Relaxed point defects in Zr4SiC3 (P63/mmc)

Each is one defect in a periodic cell, named by the atoms that it adds and removes. Nearby atoms may have rearranged, and its site needn't be the most stable one. Unless it was free, the lattice is the bulk crystal's, which may come from another functional.

O in place of one C atom (C41OSi14Zr56), relaxed in r2SCAN:
112
Lattice="8.3692 -2.8992 0 -1.6738 8.6975 0 0 -11.5967 24.2071" pbc="T T T"
O 0 0 0
C 3.329 0 0.001
C 6.705 -0.015 0
C 1.665 2.883 -0.001
C 5.03 2.915 0.001
C -0.009 5.814 0
C 3.367 5.799 -0.001
Zr 1.707 -0.986 1.344
Zr 5.022 -0.969 1.322
Zr 3.347 1.933 1.322
Zr 6.697 1.933 1.322
Zr 0 1.971 1.344
Zr 1.673 4.831 1.319
Zr 4.988 4.812 1.344
C 3.335 -1.928 2.742
C 6.705 -1.94 2.747
C 1.663 0.959 2.747
C 0 3.852 2.74
C 3.358 3.873 2.741
C 6.694 3.878 2.746
C 5.02 0.965 2.766
Zr 5.013 -2.895 3.958
Zr 0 -0.002 3.96
Zr 3.349 0 3.965
Zr 6.693 -0.001 3.963
Zr 1.683 2.902 3.958
Zr 5.022 2.895 3.962
Zr -0.001 5.786 3.959
Si 3.35 -3.867 6.045
Si 6.679 -3.859 6.047
Si 1.667 -0.991 6.047
Si 0.014 1.942 6.048
Si 5.02 -0.96 6.051
Si 3.354 1.939 6.051
Si 6.692 1.927 6.052
Zr 6.696 -5.802 8.141
Zr 1.675 -2.907 8.142
Zr 5.021 -2.903 8.142
Zr 0.001 -0.005 8.139
Zr 3.348 -0.005 8.139
Zr 6.698 -0.004 8.14
Zr 1.677 2.896 8.142
C 1.674 -4.834 9.338
C 5.022 -4.833 9.338
C 0 -1.934 9.334
C 3.347 -1.934 9.336
C 6.696 -1.935 9.334
C 1.672 0.965 9.333
C 5.02 0.965 9.335
Zr 5.022 -6.767 10.785
Zr 0 -3.868 10.785
Zr 3.348 -3.868 10.786
Zr 6.696 -3.867 10.785
Zr 1.674 -0.969 10.784
Zr 5.022 -0.968 10.784
Zr 0 1.931 10.785
C 0 -5.798 12.104
C 3.348 -5.798 12.104
C 6.695 -5.798 12.104
C 1.674 -2.899 12.103
C 5.022 -2.899 12.104
C 0 0 12.104
C 3.347 0 12.103
Zr 6.695 -7.729 13.423
Zr 1.674 -4.831 13.423
Zr 5.021 -4.83 13.423
Zr -0.001 -1.931 13.422
Zr 3.347 -1.931 13.421
Zr 6.695 -1.93 13.422
Zr 1.673 0.968 13.422
C 1.675 -6.763 14.872
C 5.023 -6.763 14.874
C 0 -3.863 14.873
C 3.348 -3.865 14.871
C 6.695 -3.865 14.873
C 1.673 -0.965 14.869
C 5.022 -0.964 14.869
Zr 5.018 -8.694 16.065
Zr -0.003 -5.794 16.067
Zr 3.347 -5.793 16.069
Zr 6.694 -5.794 16.068
Zr 1.674 -2.896 16.065
Zr 5.021 -2.892 16.065
Zr -0.001 0.004 16.066
Si 0.003 -7.725 18.155
Si 3.341 -7.737 18.157
Si 6.681 -7.74 18.159
Si 1.675 -4.838 18.156
Si 5.028 -4.807 18.16
Si 0.017 -1.94 18.16
Si 3.346 -1.931 18.162
Zr 6.697 -11.584 20.248
Zr 1.673 -8.693 20.245
Zr 5.013 -8.701 20.249
Zr 0.002 -5.798 20.245
Zr 3.346 -5.798 20.243
Zr 6.696 -5.796 20.247
Zr 1.683 -2.903 20.249
C 1.676 -6.764 21.442
C 0.001 -9.676 21.462
C 3.337 -9.671 21.466
C 6.695 -9.651 21.467
C 5.033 -6.757 21.46
C -0.009 -3.859 21.46
C 3.36 -3.871 21.465
Zr 1.708 -10.61 22.863
Zr 5.022 -10.63 22.888
Zr 6.695 -7.769 22.863
Zr -0.002 -7.732 22.886
Zr 3.349 -7.731 22.885
Zr 1.674 -4.829 22.886
Zr 4.988 -4.812 22.863

One interstitial H atom (C24HSi8Zr32), relaxed in r2SCAN with the lattice free:
65
Lattice="3.3485 5.7981 0 3.347 -5.7973 0 0 0 -24.2399" pbc="T T T"
Zr 3.343 -3.863 -22.925
Zr 1.672 -0.963 -22.926
Zr 5.018 -0.963 -22.925
Zr 3.345 1.934 -22.925
C 3.341 -1.912 -21.48
C 1.685 0.956 -21.48
C 5.007 0.962 -21.468
C 3.347 3.869 -21.508
Zr 5.019 -2.896 -20.304
Zr 6.692 0.001 -20.287
Zr 5.017 2.902 -20.287
Zr 3.339 -0.001 -20.234
Si 3.38 -3.842 -18.176
Si 1.478 -1.075 -18.176
Si 5.263 -1.133 -18.176
H 3.055 -0.165 -18.176
Si 3.32 2.232 -18.176
Zr 3.339 -0.001 -16.118
Zr 6.692 0.001 -16.065
Zr 5.017 2.902 -16.065
Zr 5.019 -2.896 -16.047
C 3.341 -1.912 -14.872
C 1.685 0.956 -14.872
C 5.007 0.962 -14.884
C 3.347 3.869 -14.844
Zr 3.343 -3.863 -13.427
Zr 1.672 -0.963 -13.426
Zr 5.018 -0.963 -13.427
Zr 3.345 1.934 -13.427
C 5.017 -2.897 -12.106
C 3.345 0.003 -12.104
C 6.692 0.004 -12.105
C 5.02 2.9 -12.105
Zr 3.345 -1.931 -10.784
Zr 1.67 0.969 -10.784
Zr 5.019 0.969 -10.784
Zr 3.345 3.868 -10.785
C 3.344 -3.863 -9.338
C 1.671 -0.964 -9.34
C 5.018 -0.964 -9.34
C 3.345 1.935 -9.34
Zr 5.019 -2.896 -8.137
Zr 3.345 0.002 -8.137
Zr 6.692 0.002 -8.136
Zr 5.019 2.902 -8.136
Si 3.346 -1.93 -6.056
Si 1.672 0.969 -6.056
Si 5.015 0.967 -6.056
Si 3.345 3.867 -6.056
Zr 5.019 -2.896 -3.975
Zr 3.345 0.002 -3.975
Zr 6.692 0.002 -3.976
Zr 5.019 2.902 -3.976
C 3.344 -3.863 -2.774
C 1.671 -0.964 -2.772
C 5.018 -0.964 -2.772
C 3.345 1.935 -2.772
Zr 3.345 -1.931 -1.328
Zr 1.67 0.969 -1.328
Zr 5.019 0.969 -1.328
Zr 3.345 3.868 -1.327
C 5.017 -2.897 -0.006
C 3.345 0.003 -0.008
C 6.692 0.004 -0.007
C 5.02 2.9 -0.007

One interstitial N atom (C42NSi14Zr56), relaxed in r2SCAN with the lattice free:
113
Lattice="6.6988 5.8013 0 1.6747 -8.702 0 0 0 -24.2665" pbc="T T T"
Zr 1.674 -6.761 -22.98
Zr 3.351 -3.869 -22.969
Zr 6.693 -3.875 -22.98
Zr 1.684 -0.971 -22.98
Zr 5.025 -0.967 -22.96
Zr 3.352 1.932 -22.96
Zr 6.699 1.932 -22.96
C 1.673 -4.838 -21.518
C 5.029 -4.837 -21.518
C 3.35 -1.931 -21.518
C 6.696 -1.918 -21.542
C 1.693 0.961 -21.542
C 5.025 0.966 -21.482
C 6.687 3.854 -21.542
Zr 0.001 -0.001 -20.4
Zr 3.354 -5.798 -20.328
Zr 1.678 -2.907 -20.328
Zr 5.02 -2.901 -20.328
Zr 3.349 -0.017 -20.301
Zr 6.715 0.005 -20.301
Zr 5.012 2.909 -20.301
Si 1.771 -6.823 -18.206
Si 3.351 -3.869 -18.206
Si 6.699 -3.76 -18.206
Si 5.226 -1.089 -18.206
Si 1.582 -1.023 -18.206
N 0.001 -0.001 -18.206
Si 3.145 1.819 -18.206
Si 6.705 2.167 -18.206
Zr 3.354 -5.798 -16.085
Zr 1.678 -2.907 -16.085
Zr 5.02 -2.901 -16.085
Zr 3.349 -0.017 -16.111
Zr 6.715 0.005 -16.111
Zr 5.012 2.909 -16.111
Zr 0.001 -0.001 -16.013
C 1.673 -4.838 -14.894
C 5.029 -4.837 -14.894
C 3.35 -1.931 -14.894
C 6.696 -1.918 -14.87
C 1.693 0.961 -14.87
C 5.025 0.966 -14.931
C 6.687 3.854 -14.87
Zr 5.025 -0.967 -13.453
Zr 3.352 1.932 -13.453
Zr 6.699 1.932 -13.453
Zr 1.674 -6.761 -13.433
Zr 3.351 -3.869 -13.444
Zr 6.693 -3.875 -13.433
Zr 1.684 -0.971 -13.433
C 3.352 -5.802 -12.122
C 1.676 -2.904 -12.122
C 5.024 -2.902 -12.122
C 0.001 -0.001 -12.121
C 3.352 -0.003 -12.123
C 6.7 0.001 -12.123
C 5.023 2.898 -12.123
Zr 1.675 -4.835 -10.807
Zr 5.025 -4.837 -10.807
Zr 3.351 -1.935 -10.807
Zr 6.698 -1.935 -10.805
Zr 1.677 0.967 -10.805
Zr 5.025 0.966 -10.81
Zr 6.701 3.864 -10.805
C 1.677 -6.77 -9.356
C 3.351 -3.869 -9.357
C 6.7 -3.868 -9.356
C 1.675 -0.969 -9.356
C 5.025 -0.968 -9.356
C 3.351 1.932 -9.356
C 6.7 1.932 -9.356
Zr 3.351 -5.802 -8.162
Zr 1.676 -2.903 -8.162
Zr 5.025 -2.902 -8.162
Zr 0.001 -0.001 -8.163
Zr 3.352 -0.002 -8.161
Zr 6.7 0 -8.161
Zr 5.024 2.898 -8.161
Si 1.683 -4.837 -6.073
Si 5.022 -4.829 -6.073
Si 3.346 -1.941 -6.073
Si 6.701 -1.933 -6.073
Si 1.677 0.963 -6.073
Si 5.025 0.966 -6.073
Si 6.697 3.866 -6.073
Zr 3.351 -5.802 -3.984
Zr 1.676 -2.903 -3.984
Zr 5.025 -2.902 -3.984
Zr 0.001 -0.001 -3.983
Zr 3.352 -0.002 -3.985
Zr 6.7 0 -3.985
Zr 5.024 2.898 -3.985
C 1.677 -6.77 -2.791
C 3.351 -3.869 -2.789
C 6.7 -3.868 -2.791
C 1.675 -0.969 -2.791
C 5.025 -0.968 -2.79
C 3.351 1.932 -2.79
C 6.7 1.932 -2.79
Zr 1.675 -4.835 -1.339
Zr 5.025 -4.837 -1.339
Zr 3.351 -1.935 -1.339
Zr 6.698 -1.935 -1.341
Zr 1.677 0.967 -1.341
Zr 5.025 0.966 -1.336
Zr 6.701 3.864 -1.341
C 3.352 -5.802 -0.024
C 1.676 -2.904 -0.024
C 5.024 -2.902 -0.024
C 0.001 -0.001 -0.025
C 3.352 -0.003 -0.023
C 6.7 0.001 -0.023
C 5.023 2.898 -0.023

One interstitial B atom (BC42Si14Zr56), relaxed in r2SCAN with the lattice free:
113
Lattice="6.697 5.7998 0 1.6742 -8.6997 0 0 0 -24.1864" pbc="T T T"
Zr 1.673 -6.776 -22.868
Zr 3.345 -3.878 -22.872
Zr 6.694 -3.876 -22.875
Zr 1.673 -0.974 -22.872
Zr 5.024 -0.978 -22.872
Zr 3.347 1.921 -22.875
Zr 6.697 1.924 -22.875
C 1.673 -4.843 -21.426
C 5.021 -4.843 -21.427
C 3.347 -1.943 -21.429
C 6.696 -1.944 -21.426
C 1.673 0.957 -21.426
C 5.021 0.956 -21.427
C 6.696 3.857 -21.427
Zr 3.347 -5.81 -20.226
Zr 1.673 -2.909 -20.229
Zr 5.021 -2.91 -20.229
Zr 3.347 -0.01 -20.229
Zr 6.696 -0.01 -20.226
Zr 5.021 2.89 -20.233
Zr 6.695 5.79 -20.226
Si 1.673 -6.776 -18.141
Si 3.351 -3.866 -18.141
Si 6.696 -3.886 -18.141
Si 1.68 -0.985 -18.141
Si 5.011 -0.979 -18.141
Si 3.355 1.929 -18.141
Si 6.687 1.927 -18.141
Zr 3.347 -5.81 -16.056
Zr 1.673 -2.909 -16.053
Zr 5.021 -2.91 -16.053
Zr 3.347 -0.01 -16.053
Zr 6.696 -0.01 -16.056
Zr 6.695 5.79 -16.056
Zr 5.021 2.89 -16.049
C 1.673 -4.843 -14.856
C 5.021 -4.843 -14.855
C 3.347 -1.943 -14.853
C 6.696 -1.944 -14.856
C 1.673 0.957 -14.856
C 5.021 0.956 -14.855
C 6.696 3.857 -14.855
Zr 1.673 -6.776 -13.414
Zr 3.345 -3.878 -13.41
Zr 6.694 -3.876 -13.407
Zr 1.673 -0.974 -13.41
Zr 5.024 -0.978 -13.41
Zr 3.347 1.922 -13.407
Zr 6.697 1.924 -13.407
C 3.349 -5.81 -12.087
C 1.673 -2.91 -12.091
C 5.022 -2.91 -12.091
C 3.347 -0.01 -12.091
C 6.695 -0.008 -12.087
C 5.021 2.89 -12.089
C 6.695 5.788 -12.087
Zr 1.671 -4.849 -10.765
Zr 5.015 -4.85 -10.765
Zr 3.347 -1.943 -10.78
Zr 6.702 -1.942 -10.765
Zr 1.669 0.961 -10.765
Zr 5.03 0.954 -10.765
Zr 6.693 3.866 -10.765
C 1.673 -6.776 -9.358
C 3.338 -3.885 -9.328
C 6.697 -3.877 -9.321
C 1.67 -0.965 -9.328
C 5.033 -0.98 -9.328
C 3.347 1.925 -9.321
C 6.694 1.922 -9.321
Zr 1.672 -8.668 -8.077
Zr 3.312 -5.831 -8.077
Zr 1.671 -2.901 -8.146
Zr 5.015 -2.916 -8.146
Zr 3.356 -0.013 -8.146
Zr 6.732 -0.03 -8.077
Zr 5.021 2.89 -8.132
B 1.673 -6.776 -6.048
Si 5.005 -4.852 -6.048
Si 1.722 -4.706 -6.048
Si 6.553 -1.969 -6.048
Si 3.347 -1.943 -6.048
Si 1.766 0.846 -6.048
Si 5.037 0.947 -6.048
Si 6.696 3.875 -6.048
Zr 1.672 -8.668 -4.018
Zr 3.312 -5.831 -4.018
Zr 6.732 -0.03 -4.018
Zr 5.021 2.89 -3.964
Zr 1.671 -2.901 -3.95
Zr 5.015 -2.916 -3.95
Zr 3.356 -0.013 -3.95
C 3.338 -3.885 -2.768
C 6.697 -3.877 -2.775
C 1.67 -0.965 -2.768
C 5.033 -0.98 -2.768
C 3.347 1.925 -2.775
C 6.694 1.922 -2.775
C 1.673 -6.776 -2.738
Zr 1.671 -4.849 -1.331
Zr 5.015 -4.85 -1.33
Zr 3.347 -1.943 -1.316
Zr 6.702 -1.942 -1.331
Zr 1.669 0.961 -1.331
Zr 5.03 0.954 -1.33
Zr 6.693 3.866 -1.33
C 3.349 -5.81 -0.008
C 1.673 -2.91 -0.005
C 5.022 -2.91 -0.005
C 3.347 -0.01 -0.005
C 6.695 -0.008 -0.008
C 5.021 2.89 -0.007
C 6.695 5.788 -0.008

One interstitial P atom (C42PSi14Zr56), relaxed in r2SCAN with the lattice free:
113
Lattice="-6.7009 -5.8097 0 -8.3803 2.9096 0 0 0 -24.1946" pbc="T T T"
C -11.671 -2.893 -24.19
Zr -9.995 -3.864 -22.881
Zr -6.646 -3.864 -22.884
Zr -11.671 -0.955 -22.878
Zr -8.317 -0.957 -22.878
Zr -4.967 -0.96 -22.88
Zr -1.614 -0.96 -22.882
Zr -6.646 1.945 -22.879
C -8.318 -4.833 -21.435
C -13.346 -1.924 -21.432
C -9.994 -1.926 -21.433
C -6.642 -1.927 -21.429
C -3.292 -1.928 -21.432
C -8.32 0.98 -21.434
C -4.969 0.978 -21.431
Zr -15.023 -2.893 -20.241
Zr -11.671 -2.893 -20.239
Zr -8.319 -2.896 -20.238
Zr -4.967 -2.897 -20.235
Zr -9.995 0.012 -20.239
Zr -6.645 0.011 -20.234
Zr -3.292 0.009 -20.239
Si -9.993 -3.859 -18.152
Si -6.636 -3.876 -18.152
Si -11.661 -0.963 -18.152
Si -8.333 -0.969 -18.152
Si -4.968 -0.954 -18.152
Si -1.618 -0.958 -18.152
Si -6.649 1.958 -18.152
Zr -15.023 -2.893 -16.064
Zr -11.671 -2.893 -16.066
Zr -8.319 -2.896 -16.067
Zr -4.967 -2.897 -16.069
Zr -9.995 0.012 -16.066
Zr -6.645 0.011 -16.071
Zr -3.292 0.009 -16.066
C -8.318 -4.833 -14.87
C -13.346 -1.924 -14.873
C -9.994 -1.926 -14.872
C -6.642 -1.927 -14.876
C -3.292 -1.928 -14.873
C -8.32 0.98 -14.871
C -4.969 0.978 -14.873
Zr -9.995 -3.864 -13.424
Zr -6.646 -3.864 -13.421
Zr -11.671 -0.955 -13.426
Zr -8.317 -0.957 -13.426
Zr -4.967 -0.96 -13.425
Zr -1.614 -0.96 -13.423
Zr -6.646 1.945 -13.426
C -15.024 -2.89 -12.104
C -11.671 -2.893 -12.114
C -8.318 -2.9 -12.106
C -4.966 -2.895 -12.112
C -9.996 0.011 -12.112
C -6.644 0.012 -12.109
C -3.289 0.01 -12.104
Zr -8.325 -4.842 -10.768
Zr -13.352 -1.923 -10.8
Zr -9.986 -1.924 -10.798
Zr -6.646 -1.927 -10.784
Zr -3.284 -1.921 -10.781
Zr -8.32 0.983 -10.783
Zr -4.965 0.97 -10.789
C -8.318 -0.971 -9.391
C -4.955 -0.954 -9.389
C -11.666 -0.937 -9.376
C -6.659 1.959 -9.365
C -9.988 -3.886 -9.325
C -6.655 -3.854 -9.31
C -1.615 -0.953 -9.298
Zr -11.683 -2.888 -8.204
Zr -4.937 -2.896 -8.183
Zr -6.638 0.024 -8.175
Zr -15.027 -2.864 -8.106
Zr -8.355 -2.924 -8.122
Zr -9.942 -0.023 -8.138
Zr -3.314 -0.022 -8.059
P -8.323 -4.837 -6.055
Si -3.236 -2.335 -6.055
Si -13.159 -1.853 -6.055
Si -10.216 -1.949 -6.055
Si -7.87 -1.226 -6.055
Si -5.296 -1.147 -6.055
Si -8.286 1.114 -6.055
Si -5.05 1.197 -6.055
Zr -3.314 -0.022 -4.051
Zr -15.027 -2.864 -4.004
Zr -8.355 -2.924 -3.988
Zr -9.942 -0.023 -3.972
Zr -11.683 -2.888 -3.906
Zr -4.937 -2.896 -3.927
Zr -6.638 0.024 -3.935
C -9.988 -3.886 -2.785
C -6.655 -3.854 -2.8
C -1.615 -0.953 -2.812
C -8.318 -0.971 -2.719
C -4.955 -0.954 -2.722
C -11.666 -0.937 -2.734
C -6.659 1.959 -2.745
Zr -8.325 -4.842 -1.342
Zr -13.352 -1.923 -1.31
Zr -9.986 -1.924 -1.312
Zr -6.646 -1.927 -1.326
Zr -3.284 -1.921 -1.329
Zr -8.32 0.983 -1.327
Zr -4.965 0.97 -1.321
C -15.024 -2.89 -0.006
C -8.318 -2.9 -0.004
C -4.966 -2.895 0.002
C -9.996 0.011 0.002
C -6.644 0.012 -0.001
C -3.289 0.01 -0.006

One interstitial Zn atom (C42Si14ZnZr56), relaxed in r2SCAN with the lattice free:
113
Lattice="8.3703 -2.8995 0 1.674 -8.6987 0 0 0 -24.3497" pbc="T T T"
Zr 6.678 -9.679 -23.066
Zr 1.656 -6.777 -23.075
Zr 5.009 -6.771 -23.075
Zr 8.356 -6.776 -23.078
Zr 3.34 -3.878 -23.067
Zr 6.682 -3.87 -23.067
Zr 1.664 -0.98 -23.075
C 3.334 -7.742 -21.682
C 8.346 -10.633 -21.605
C 6.673 -7.741 -21.645
C 1.663 -4.852 -21.645
C 5.021 -4.838 -21.606
C 8.363 -4.835 -21.645
C 3.332 -1.956 -21.606
Zr 4.995 -8.707 -20.451
Zr 3.339 -5.82 -20.452
Zr 8.365 -2.9 -20.451
Zr 8.323 -8.689 -20.422
Zr 6.716 -5.79 -20.423
Zr 1.66 -2.948 -20.423
Zr 5.008 -2.91 -20.373
Si 6.595 -9.647 -18.269
Zn 3.335 -7.735 -18.269
Si 5.719 -7.201 -18.269
Si 8.357 -6.772 -18.269
Si 1.673 -5.948 -18.269
Si 3.353 -3.965 -18.269
Si 6.755 -3.818 -18.269
Si 0.949 -1.373 -18.269
Zr 5.008 -2.91 -16.165
Zr 4.995 -8.707 -16.087
Zr 8.323 -8.689 -16.115
Zr 3.339 -5.82 -16.085
Zr 6.716 -5.79 -16.114
Zr 1.66 -2.948 -16.115
Zr 8.365 -2.9 -16.086
C 8.346 -10.633 -14.932
C 3.334 -7.742 -14.855
C 6.673 -7.741 -14.893
C 1.663 -4.852 -14.893
C 5.021 -4.838 -14.931
C 8.363 -4.835 -14.893
C 3.332 -1.956 -14.931
Zr 6.678 -9.679 -13.471
Zr 1.656 -6.777 -13.463
Zr 5.009 -6.771 -13.463
Zr 8.356 -6.776 -13.459
Zr 3.34 -3.878 -13.471
Zr 6.682 -3.87 -13.471
Zr 1.664 -0.98 -13.463
C 5.008 -2.91 -12.152
C 5.009 -8.711 -12.141
C 8.355 -8.708 -12.141
C 3.336 -5.808 -12.141
C 6.683 -5.808 -12.141
C 1.66 -2.911 -12.141
C 8.355 -2.909 -12.141
Zr 8.355 -10.642 -10.828
Zr 3.334 -7.742 -10.826
Zr 6.682 -7.743 -10.826
Zr 1.661 -4.843 -10.826
Zr 5.008 -4.842 -10.828
Zr 8.356 -4.842 -10.826
Zr 3.335 -1.944 -10.828
C 6.682 -9.675 -9.38
C 1.661 -6.775 -9.375
C 5.008 -6.776 -9.375
C 8.356 -6.776 -9.374
C 3.334 -3.877 -9.38
C 6.683 -3.876 -9.38
C 1.66 -0.976 -9.375
Zr 5.009 -8.71 -8.18
Zr 8.356 -8.709 -8.18
Zr 3.335 -5.808 -8.18
Zr 6.682 -5.809 -8.18
Zr 1.66 -2.909 -8.18
Zr 5.008 -2.91 -8.187
Zr 8.355 -2.91 -8.18
Si 8.346 -10.649 -6.094
Si 6.687 -7.753 -6.094
Si 3.334 -7.743 -6.094
Si 1.667 -4.833 -6.094
Si 5.008 -4.83 -6.094
Si 8.344 -4.841 -6.094
Si 3.346 -1.948 -6.094
Zr 5.009 -8.71 -4.008
Zr 8.356 -8.709 -4.008
Zr 3.335 -5.808 -4.008
Zr 6.682 -5.809 -4.008
Zr 1.66 -2.909 -4.008
Zr 5.008 -2.91 -4.001
Zr 8.355 -2.91 -4.008
C 6.682 -9.675 -2.808
C 1.661 -6.775 -2.812
C 5.008 -6.776 -2.812
C 8.356 -6.776 -2.814
C 3.334 -3.877 -2.808
C 6.683 -3.876 -2.808
C 1.66 -0.976 -2.812
Zr 8.355 -10.642 -1.36
Zr 3.334 -7.742 -1.362
Zr 6.682 -7.743 -1.361
Zr 1.661 -4.843 -1.361
Zr 5.008 -4.842 -1.36
Zr 8.356 -4.842 -1.361
Zr 3.335 -1.944 -1.36
C 5.009 -8.711 -0.047
C 8.355 -8.708 -0.047
C 3.336 -5.808 -0.047
C 6.683 -5.808 -0.047
C 1.66 -2.911 -0.047
C 5.008 -2.91 -0.036
C 8.355 -2.909 -0.047

One interstitial F atom (C42FSi14Zr56), relaxed in r2SCAN with the lattice free:
113
Lattice="6.7082 5.8094 0 1.677 -8.7141 0 0 0 -24.2621" pbc="T T T"
Zr 1.697 -6.774 -22.954
Zr 3.37 -3.874 -22.967
Zr 6.718 -3.873 -22.954
Zr 1.695 -0.976 -22.954
Zr 5.035 -0.967 -22.969
Zr 3.378 1.944 -22.969
Zr 6.728 1.924 -22.969
C 1.702 -4.84 -21.553
C 5.04 -4.836 -21.553
C 3.368 -1.947 -21.553
C 5.047 0.967 -21.55
C 6.748 -1.961 -21.466
C 1.661 0.958 -21.466
C 6.732 3.904 -21.466
Zr 3.42 -5.785 -20.315
Zr 1.691 -2.962 -20.315
Zr 4.999 -2.876 -20.315
Zr 0.016 -0.001 -20.302
Zr 3.386 0.007 -20.342
Zr 6.709 0.009 -20.342
Zr 5.046 2.885 -20.342
Si 1.693 -5.671 -18.193
Si 5.764 -4.429 -18.193
Si 3.37 -3.874 -18.193
Si 2.653 -1.523 -18.193
Si 5.068 -0.858 -18.193
F 0.016 -0.001 -18.193
Si 3.456 1.861 -18.193
Si 6.617 1.897 -18.193
Zr 3.42 -5.785 -16.07
Zr 1.691 -2.962 -16.07
Zr 4.999 -2.876 -16.07
Zr 0.016 -0.001 -16.083
Zr 3.386 0.007 -16.043
Zr 6.709 0.009 -16.043
Zr 5.046 2.885 -16.043
C 6.748 -1.961 -14.919
C 1.661 0.958 -14.919
C 6.732 3.904 -14.919
C 1.702 -4.84 -14.832
C 5.04 -4.836 -14.832
C 3.368 -1.947 -14.832
C 5.047 0.967 -14.835
Zr 1.697 -6.774 -13.431
Zr 3.37 -3.874 -13.418
Zr 6.718 -3.873 -13.431
Zr 1.695 -0.976 -13.431
Zr 5.035 -0.967 -13.416
Zr 3.378 1.944 -13.416
Zr 6.728 1.924 -13.416
C 3.368 -5.814 -12.1
C 1.691 -2.903 -12.1
C 5.051 -2.906 -12.1
C 0.016 -0.001 -12.108
C 3.368 -0.002 -12.105
C 6.726 -0.003 -12.105
C 5.048 2.906 -12.105
Zr 1.693 -4.839 -10.786
Zr 5.044 -4.844 -10.786
Zr 3.373 -1.94 -10.786
Zr 6.727 -1.935 -10.796
Zr 1.694 0.963 -10.796
Zr 5.047 0.967 -10.788
Zr 6.721 3.872 -10.796
C 1.693 -6.781 -9.338
C 3.37 -3.874 -9.34
C 6.726 -3.873 -9.338
C 1.691 -0.968 -9.338
C 5.045 -0.971 -9.341
C 3.37 1.937 -9.341
C 6.726 1.934 -9.341
Zr 3.371 -5.812 -8.146
Zr 1.692 -2.907 -8.146
Zr 5.047 -2.905 -8.146
Zr 0.016 -0.001 -8.149
Zr 3.372 -0.002 -8.148
Zr 6.724 0 -8.148
Zr 5.046 2.902 -8.148
Si 1.686 -4.85 -6.061
Si 5.057 -4.845 -6.061
Si 3.367 -1.928 -6.061
Si 6.718 -1.93 -6.061
Si 1.703 0.968 -6.061
Si 5.047 0.967 -6.061
Si 6.72 3.863 -6.061
Zr 3.371 -5.812 -3.977
Zr 1.692 -2.907 -3.977
Zr 5.047 -2.905 -3.977
Zr 0.016 -0.001 -3.974
Zr 3.372 -0.002 -3.974
Zr 6.724 0 -3.974
Zr 5.046 2.902 -3.974
C 1.693 -6.781 -2.785
C 3.37 -3.874 -2.783
C 6.726 -3.873 -2.785
C 1.691 -0.968 -2.785
C 5.045 -0.971 -2.782
C 3.37 1.937 -2.782
C 6.726 1.934 -2.782
Zr 1.693 -4.839 -1.337
Zr 5.044 -4.844 -1.337
Zr 3.373 -1.94 -1.337
Zr 6.727 -1.935 -1.327
Zr 1.694 0.963 -1.327
Zr 5.047 0.967 -1.335
Zr 6.721 3.872 -1.327
C 3.368 -5.814 -0.023
C 1.691 -2.903 -0.023
C 5.051 -2.906 -0.023
C 0.016 -0.001 -0.015
C 3.368 -0.002 -0.018
C 6.726 -0.003 -0.018
C 5.048 2.906 -0.018
